Relaxed structures: F-43m GaP(100) on P21/c La2Si2O7(011)

6 cells of GaP(100) on 1 of La2Si2O7(011), with [010] along [100]; the film is strained by −0.2% and −3.2% in the plane and +1.6% along its normal. The learned potential PET-MAD placed the film on the substrate, for up to three pairs of terminations. DFT then relaxed up to 6 Å on each side of the interface, with the rest of the substrate held and the rest of the film rigid, and the same atoms of each slab alone.

The interface (42 Ga, 24 La, 84 O, 42 P and 24 Si atoms), relaxed in r2SCAN+rVV10:
216
Lattice="5.4243 0 0 -0.0936 15.7818 0 0 0 53.76" pbc="T T F"
La 4.159 8.813 6.872
La 4.361 2.788 7.078
O 2.598 10.458 7.09
O 1.254 2.454 7.305
O -0.059 10.707 7.449
O 0.51 7.665 7.531
O 4.003 0.796 7.691
La 3.93 12.674 8.081
Si 1.398 10.665 8.182
O 2.923 4.249 8.276
O 0.158 4.462 8.348
O 3.037 7.548 8.396
Si 1.486 3.535 8.481
Si 1.482 7.847 8.822
O 5.3 14.545 8.756
O 1.75 12.05 8.914
Si 4.056 15.571 8.938
O 2.789 14.564 9.072
O 1.398 9.43 9.252
La 4.201 5.778 9.723
O 1.453 2.929 10.023
O 0.997 6.945 10.056
O 4.534 12.316 10.168
O 4.272 0.711 10.286
La 1.281 13.653 10.662
O 3.96 10.018 11.243
Si 1.524 3.777 11.41
O 2.748 4.847 11.409
O 3.736 7.356 11.496
Si 4.138 11.605 11.556
O 0.158 4.639 11.69
Si 4.211 0.273 11.837
Si 3.972 8.756 12.232
O 2.79 12.223 12.221
O -0.082 15.005 12.187
O 2.753 15.262 12.263
La 1.401 6.818 12.387
O -0.044 11.924 12.552
O 1.871 2.879 12.701
O 4.497 1.539 12.793
O 5.337 8.669 13.128
O 2.748 8.839 13.335
La 4.075 3.812 13.527
La 1.358 0.878 13.686
La 4.066 13.662 13.96
La 1.349 10.728 14.119
O 2.677 5.701 14.31
O 0.087 5.87 14.518
O 3.553 11.661 14.944
O 0.927 13.001 14.853
O 0.044 2.616 15.094
La 4.023 7.722 15.258
O 2.634 2.317 15.424
Si 1.452 5.784 15.413
O 2.578 15.059 15.382
O -0.011 15.317 15.459
Si 1.214 14.267 15.807
O 5.299 9.881 15.915
Si 1.278 2.92 16.106
O 1.738 7.153 16.213
Si 3.943 10.743 16.209
O 2.71 9.691 16.319
O 1.448 4.509 16.415
La 4.108 0.986 16.899
O 0.888 2.108 17.441
O 1.217 13.835 17.37
O 4.537 7.585 17.484
O 4.113 11.64 17.555
La 1.317 8.707 18.027
O 3.976 5.184 18.511
O 2.715 0.002 18.607
O 3.686 2.54 18.712
Si 1.388 14.732 18.716
Si 4.147 6.773 18.82
O 0.031 15.594 19.01
Si 4.117 11.208 19.118
Si 3.973 3.909 19.512
O 2.79 7.377 19.501
O 5.342 10.158 19.467
O 2.753 10.415 19.543
La 1.401 1.971 19.667
O 5.38 7.077 19.832
O 1.778 13.814 19.981
O 4.404 12.474 20.073
O 5.337 3.823 20.408
O 2.748 3.993 20.615
La 3.982 14.747 20.807
La 1.264 11.813 20.966
La 4.066 8.816 21.24
La 1.349 5.881 21.399
O 2.677 0.854 21.59
O 0.087 1.024 21.798
O 0.927 8.154 22.133
O 3.553 6.814 22.224
O -0.049 13.551 22.374
La 4.023 2.875 22.538
Si 1.447 0.938 22.681
O 2.578 10.213 22.662
O 2.497 13.224 22.745
O 0.012 10.427 22.777
Si 1.244 9.39 23.122
O 5.269 5.069 23.25
O 1.675 2.354 23.41
Si 1.159 13.856 23.432
O 2.69 4.841 23.507
Si 3.897 5.928 23.5
O 1.362 15.466 23.703
La 4.06 11.873 24.176
O 1.337 8.878 24.673
O 3.913 6.86 24.829
O 0.667 13.141 24.787
O 4.41 2.82 24.925
La 1.196 4.004 25.148
O 3.28 13.654 25.7
O 2.7 10.914 25.8
O 4.326 0.472 26.025
Si 1.515 9.828 26.002
Si 3.849 2.052 26.212
O 0.188 10.73 26.201
O 2.261 2.178 26.436
Si 3.888 6.273 26.352
O 5.171 5.312 26.5
O 2.501 5.5 26.628
Si 3.885 14.767 26.641
La 1.383 12.602 26.958
O 1.909 8.962 27.343
O 4.16 7.473 27.44
O 5.251 14.361 27.41
O 4.65 2.503 27.591
La 0.973 0.739 27.8
O 2.76 15.015 27.839
La 1 6.799 27.898
Ga 3.417 8.825 28.674
Ga 3.942 3.374 29.157
Ga 3.513 14.317 29.544
P 5 10.301 29.68
P 5.174 5.047 30.037
P 2.115 12.657 30.044
P 2.255 2.172 30.091
P 2.305 7.515 30.265
P 5.103 15.658 30.332
Ga 0.807 8.962 31.322
Ga 3.647 11.367 31.329
Ga 1.004 3.647 31.469
Ga 3.737 6.23 31.527
Ga 3.668 1.045 31.642
Ga 0.929 14.072 31.554
P 2.238 10.181 32.789
P 4.938 12.732 32.818
P 5.069 2.373 32.909
P 2.335 4.94 32.873
P 5.039 7.608 32.855
P 2.249 15.426 32.931
Ga 0.951 6.274 34.23
Ga 3.614 8.886 34.204
Ga 0.934 11.494 34.218
Ga 3.649 14.095 34.242
Ga 0.973 0.991 34.259
Ga 3.668 3.64 34.269
P 2.33 2.303 35.623
P 5.027 4.933 35.623
P 2.299 7.563 35.623
P 4.995 10.194 35.623
P 2.268 12.824 35.623
P 4.964 15.454 35.623
Ga 3.694 0.987 37
Ga 0.967 3.617 37
Ga 3.663 6.248 37
Ga 0.935 8.878 37
Ga 3.632 11.508 37
Ga 0.904 14.139 37
P 5.042 2.303 38.384
P 2.314 4.933 38.384
P 5.011 7.563 38.384
P 2.283 10.194 38.384
P 4.98 12.824 38.384
P 2.252 15.454 38.384
Ga 0.982 0.987 39.762
Ga 3.679 3.617 39.762
Ga 0.951 6.248 39.762
Ga 3.648 8.878 39.762
Ga 0.92 11.508 39.762
Ga 3.616 14.139 39.762
P 2.33 2.303 41.146
P 5.027 4.933 41.146
P 2.299 7.563 41.146
P 4.995 10.194 41.146
P 2.268 12.824 41.146
P 4.964 15.454 41.146
Ga 3.697 0.99 42.515
Ga 0.969 3.621 42.525
Ga 3.666 6.25 42.515
Ga 0.937 8.882 42.525
Ga 3.635 11.511 42.515
Ga 0.906 14.142 42.525
P 5.042 2.295 43.894
P 2.319 4.945 43.896
P 5.011 7.556 43.894
P 2.288 10.205 43.896
P 4.98 12.817 43.894
P 2.257 15.466 43.896
Ga 0.984 0.992 45.307
Ga 3.683 3.62 45.286
Ga 0.953 6.253 45.307
Ga 3.652 8.881 45.286
Ga 0.922 11.514 45.307
Ga 3.621 14.142 45.286
P 2.143 2.508 46.764
P 5.216 4.738 46.764
P 2.111 7.769 46.764
P 5.184 9.999 46.764
P 2.08 13.029 46.764
P 5.153 15.259 46.764
Ga 3.689 0.988 46.91
Ga 3.658 6.249 46.91
Ga 3.627 11.509 46.91

The strained slab of F-43m GaP(100) alone (42 Ga and 42 P atoms), relaxed in r2SCAN+rVV10:
84
Lattice="5.4243 0 0 -0.0936 15.7818 0 0 0 30.24" pbc="T T F"
Ga 3.68 3.612 6.528
Ga 3.647 8.871 6.528
Ga 3.616 14.133 6.529
P 2.137 2.09 6.742
P 5.222 5.135 6.742
P 2.105 7.348 6.742
P 5.19 10.394 6.742
P 2.074 12.61 6.743
P 5.159 15.655 6.743
Ga 3.694 0.981 8.214
Ga 0.966 3.611 8.198
Ga 3.663 6.241 8.213
Ga 0.935 8.871 8.198
Ga 3.631 11.501 8.214
Ga 0.903 14.132 8.199
P 5.042 2.301 9.608
P 2.314 4.922 9.608
P 5.01 7.561 9.608
P 2.282 10.181 9.608
P 4.979 12.822 9.608
P 2.251 15.443 9.608
Ga 0.979 0.979 10.979
Ga 3.676 3.61 10.984
Ga 0.948 6.24 10.979
Ga 3.645 8.87 10.984
Ga 0.917 11.5 10.979
Ga 3.614 14.131 10.984
P 2.328 2.294 12.366
P 5.024 4.925 12.366
P 2.296 7.555 12.366
P 4.993 10.185 12.366
P 2.265 12.816 12.366
P 4.962 15.446 12.366
Ga 3.692 0.979 13.743
Ga 0.964 3.609 13.743
Ga 3.661 6.239 13.743
Ga 0.933 8.87 13.743
Ga 3.63 11.5 13.743
Ga 0.902 14.13 13.743
P 5.04 2.294 15.127
P 2.312 4.925 15.127
P 5.008 7.555 15.127
P 2.281 10.185 15.127
P 4.977 12.816 15.127
P 2.249 15.446 15.127
Ga 0.98 0.979 16.504
Ga 3.676 3.609 16.504
Ga 0.949 6.239 16.504
Ga 3.645 8.87 16.504
Ga 0.917 11.5 16.504
Ga 3.614 14.13 16.504
P 2.328 2.294 17.888
P 5.024 4.925 17.888
P 2.296 7.555 17.888
P 4.993 10.185 17.888
P 2.265 12.816 17.888
P 4.962 15.446 17.888
Ga 3.695 0.981 19.258
Ga 0.966 3.613 19.268
Ga 3.663 6.242 19.258
Ga 0.935 8.873 19.268
Ga 3.632 11.502 19.258
Ga 0.904 14.134 19.268
P 5.04 2.287 20.637
P 2.317 4.936 20.639
P 5.008 7.548 20.637
P 2.285 10.197 20.639
P 4.977 12.808 20.637
P 2.254 15.458 20.639
Ga 0.982 0.984 22.049
Ga 3.681 3.612 22.029
Ga 0.951 6.245 22.049
Ga 3.649 8.873 22.029
Ga 0.919 11.505 22.049
Ga 3.618 14.133 22.029
P 2.14 2.5 23.507
P 5.213 4.73 23.507
P 2.109 7.761 23.507
P 5.182 9.99 23.507
P 2.078 13.021 23.507
P 5.151 15.251 23.507
Ga 3.687 0.98 23.653
Ga 3.656 6.241 23.653
Ga 3.625 11.501 23.653

The interface (42 Ga, 24 La, 84 O, 42 P and 24 Si atoms), relaxed in r2SCAN+rVV10:
216
Lattice="5.4243 0 0 -0.0936 15.7818 0 0 0 56" pbc="T T F"
La 4.159 8.813 6.537
La 4.361 2.788 6.742
O 2.598 10.458 6.754
O 1.254 2.454 6.97
O -0.059 10.707 7.113
O 0.51 7.665 7.195
O 4.003 0.796 7.355
La 3.93 12.674 7.746
Si 1.398 10.665 7.847
O 2.923 4.249 7.941
O 0.158 4.462 8.012
Si 1.486 3.535 8.145
O 3.037 7.548 8.061
O 5.3 14.545 8.421
Si 1.482 7.847 8.486
O 1.75 12.05 8.578
Si 4.056 15.571 8.603
O 2.789 14.564 8.736
O 1.398 9.43 8.916
La 4.201 5.778 9.387
O 1.453 2.929 9.688
O 0.997 6.945 9.72
O 4.534 12.316 9.833
O 4.272 0.711 9.951
La 1.281 13.653 10.327
O 3.96 10.018 10.907
Si 1.524 3.777 11.075
O 2.748 4.847 11.073
O 3.736 7.356 11.16
Si 4.138 11.605 11.22
O 0.158 4.639 11.354
Si 4.211 0.273 11.501
Si 3.972 8.756 11.897
O 2.79 12.223 11.886
O -0.082 15.005 11.851
O 2.753 15.262 11.928
La 1.401 6.818 12.052
O -0.044 11.924 12.216
O 1.871 2.879 12.366
O 4.497 1.539 12.457
O 5.337 8.669 12.792
O 2.748 8.839 13
La 4.075 3.812 13.191
La 1.358 0.878 13.35
La 4.066 13.662 13.624
La 1.349 10.728 13.783
O 2.677 5.701 13.975
O 0.087 5.87 14.182
O 0.927 13.001 14.517
O 3.553 11.661 14.609
O 0.044 2.616 14.758
La 4.023 7.722 14.922
O 2.578 15.059 15.046
O 2.634 2.317 15.088
Si 1.452 5.784 15.077
O -0.011 15.317 15.123
Si 1.214 14.267 15.472
O 5.299 9.881 15.579
Si 1.278 2.92 15.77
O 1.738 7.153 15.877
Si 3.943 10.743 15.873
O 2.71 9.691 15.983
O 1.448 4.509 16.079
La 4.108 0.986 16.563
O 1.217 13.835 17.035
O 0.888 2.108 17.106
O 4.537 7.585 17.148
O 4.113 11.64 17.22
La 1.317 8.707 17.691
O 3.976 5.184 18.175
O 2.715 0.002 18.271
O 3.686 2.54 18.377
Si 1.388 14.732 18.381
Si 4.147 6.773 18.484
O 0.031 15.594 18.675
Si 4.117 11.208 18.782
O 5.342 10.158 19.131
Si 3.973 3.909 19.177
O 2.79 7.377 19.166
O 2.753 10.415 19.208
La 1.401 1.971 19.332
O 5.38 7.077 19.496
O 1.778 13.814 19.646
O 4.404 12.474 19.737
O 5.337 3.823 20.072
O 2.748 3.993 20.28
La 3.982 14.747 20.471
La 1.264 11.813 20.63
La 4.066 8.816 20.904
La 1.349 5.881 21.063
O 2.677 0.854 21.255
O 0.087 1.024 21.462
O 0.927 8.154 21.797
O 3.553 6.814 21.889
O -0.049 13.551 22.038
La 4.023 2.875 22.203
Si 1.448 0.927 22.339
O 2.578 10.213 22.326
O -0.008 10.466 22.371
O 2.542 13.243 22.371
Si 1.212 9.424 22.749
O 5.276 5.069 22.93
Si 1.195 13.863 23.039
O 1.689 2.319 23.112
O 2.677 4.853 23.234
Si 3.902 5.914 23.177
O 1.365 15.457 23.352
La 4.059 11.83 23.917
O 1.138 8.992 24.31
O 4.405 2.793 24.449
O 0.82 13.121 24.415
O 3.976 6.784 24.588
La 1.251 3.796 24.907
O 3.996 0.301 25.372
O 2.58 10.874 25.545
O 3.622 13.445 25.636
Si 4.089 1.891 25.739
Si 1.287 9.905 25.667
O 0.062 10.939 25.885
Si 3.941 6.083 26.05
O 5.303 5.296 26.314
O 2.544 5.366 26.317
O 2.661 2.302 26.388
Si 4.002 14.808 26.397
La 1.453 12.814 26.538
O 5.358 2.161 26.706
O 1.394 8.855 26.906
O 0.061 14.816 27.062
O 4.008 7.252 27.323
La 1.192 6.854 27.533
O 2.833 14.933 27.541
La 1.463 0.882 27.745
P 3.837 6.858 29.009
P 4.25 12.431 29.195
P 4.253 2.038 29.361
Ga 2.932 13.171 30.84
Ga 3.107 7.901 30.935
Ga 4.991 11.16 30.877
Ga 4.94 0.665 30.985
Ga 4.845 6.126 31.006
Ga 2.974 2.705 31.074
P 1.281 6.993 32.137
P 1.283 1.613 32.223
P 1.272 12.155 32.151
P 3.995 4.351 32.282
P 3.979 9.605 32.25
P 3.856 14.805 32.25
Ga 5.371 3.003 33.607
Ga 2.576 5.659 33.593
Ga -0.048 8.281 33.585
Ga 2.584 10.878 33.623
Ga 5.331 13.499 33.555
Ga 2.63 0.338 33.664
P 4.012 1.676 34.991
P 1.282 4.313 34.994
P 3.983 6.958 34.968
P 1.255 9.575 35.014
P 3.96 12.21 34.97
P 1.192 14.803 35.003
Ga 5.371 0.363 36.365
Ga 2.643 2.993 36.365
Ga 5.34 5.623 36.365
Ga 2.612 8.254 36.365
Ga 5.308 10.884 36.365
Ga 2.581 13.514 36.365
P 1.294 1.678 37.749
P 3.991 4.309 37.749
P 1.263 6.939 37.749
P 3.96 9.569 37.749
P 1.232 12.2 37.749
P 3.928 14.83 37.749
Ga 2.659 0.363 39.126
Ga 5.355 2.993 39.126
Ga 2.627 5.623 39.126
Ga 5.324 8.254 39.126
Ga 2.596 10.884 39.126
Ga 5.293 13.514 39.126
P 4.006 1.678 40.51
P 1.279 4.309 40.51
P 3.975 6.939 40.51
P 1.247 9.569 40.51
P 3.944 12.2 40.51
P 1.216 14.83 40.51
Ga 5.371 0.363 41.887
Ga 2.643 2.993 41.887
Ga 5.34 5.623 41.887
Ga 2.612 8.254 41.887
Ga 5.308 10.884 41.887
Ga 2.581 13.514 41.887
P 1.295 1.676 43.251
P 3.989 4.311 43.278
P 1.264 6.937 43.251
P 3.957 9.572 43.278
P 1.233 12.198 43.251
P 3.926 14.832 43.278
Ga 2.638 0.379 44.645
Ga 5.375 2.98 44.633
Ga 2.606 5.64 44.645
Ga 5.344 8.24 44.633
Ga 2.575 10.9 44.645
Ga 5.313 13.501 44.633
P 4.008 1.685 46.029
P 3.976 6.946 46.029
P 3.945 12.207 46.029
P 1.275 4.304 46.055
P 1.243 9.565 46.055
P 1.212 14.825 46.055
Ga 5.058 0.057 47.347
Ga 5.026 5.317 47.347
Ga 4.995 10.578 47.347
Ga 2.957 3.302 47.357
Ga 2.926 8.562 47.357
Ga 2.894 13.823 47.357
P 3.951 4.36 49.055
P 3.92 9.62 49.055
P 3.888 14.881 49.055

The strained slab of F-43m GaP(100) alone (42 Ga and 42 P atoms), relaxed in r2SCAN+rVV10:
84
Lattice="5.4243 0 0 -0.0936 15.7818 0 0 0 33.6" pbc="T T F"
P 4.133 1.479 6.866
P 4.101 6.74 6.866
P 4.072 12.002 6.866
Ga 5.165 0.49 8.565
Ga 3.111 2.478 8.566
Ga 5.133 5.75 8.565
Ga 3.079 7.738 8.566
Ga 5.102 11.011 8.565
Ga 3.048 12.999 8.566
P 1.425 1.484 9.867
P 4.122 4.114 9.906
P 1.393 6.744 9.867
P 4.09 9.374 9.906
P 1.362 12.005 9.867
P 4.06 14.635 9.906
Ga 2.771 0.16 11.28
Ga 0.077 2.805 11.28
Ga 2.739 5.421 11.28
Ga 0.046 8.066 11.28
Ga 2.708 10.681 11.28
Ga 0.015 13.326 11.28
P 4.136 1.482 12.656
P 1.408 4.113 12.671
P 4.105 6.743 12.656
P 1.377 9.373 12.671
P 4.074 12.003 12.656
P 1.346 14.634 12.671
Ga 0.074 0.166 14.037
Ga 2.771 2.796 14.037
Ga 0.043 5.427 14.037
Ga 2.74 8.057 14.037
Ga 0.012 10.687 14.037
Ga 2.709 13.317 14.037
P 1.422 1.482 15.421
P 4.119 4.112 15.421
P 1.391 6.742 15.421
P 4.088 9.373 15.421
P 1.36 12.003 15.421
P 4.056 14.633 15.421
Ga 2.787 0.166 16.798
Ga 0.059 2.796 16.798
Ga 2.755 5.427 16.798
Ga 0.028 8.057 16.798
Ga 2.724 10.687 16.798
Ga -0.003 13.317 16.798
P 4.134 1.482 18.182
P 1.407 4.112 18.182
P 4.103 6.742 18.182
P 1.375 9.373 18.182
P 4.072 12.003 18.182
P 1.344 14.633 18.182
Ga 0.074 0.166 19.56
Ga 2.771 2.796 19.56
Ga 0.043 5.427 19.56
Ga 2.74 8.057 19.56
Ga 0.012 10.687 19.56
Ga 2.709 13.317 19.56
P 1.423 1.48 20.923
P 1.392 6.74 20.923
P 1.361 12.001 20.923
P 4.117 4.114 20.951
P 4.085 9.375 20.951
P 4.054 14.635 20.951
Ga 2.766 0.182 22.317
Ga 0.079 2.783 22.305
Ga 2.734 5.443 22.317
Ga 0.048 8.043 22.305
Ga 2.703 10.703 22.317
Ga 0.016 13.304 22.305
P 4.136 1.489 23.701
P 1.403 4.107 23.727
P 4.104 6.749 23.701
P 1.371 9.368 23.727
P 4.073 12.01 23.701
P 1.34 14.629 23.727
Ga 3.085 3.105 25.03
Ga 5.154 5.12 25.02
Ga 3.054 8.366 25.03
Ga 5.123 10.381 25.02
Ga 3.022 13.626 25.03
Ga 5.092 15.642 25.02
P 4.079 4.163 26.727
P 4.048 9.424 26.727
P 4.016 14.684 26.727
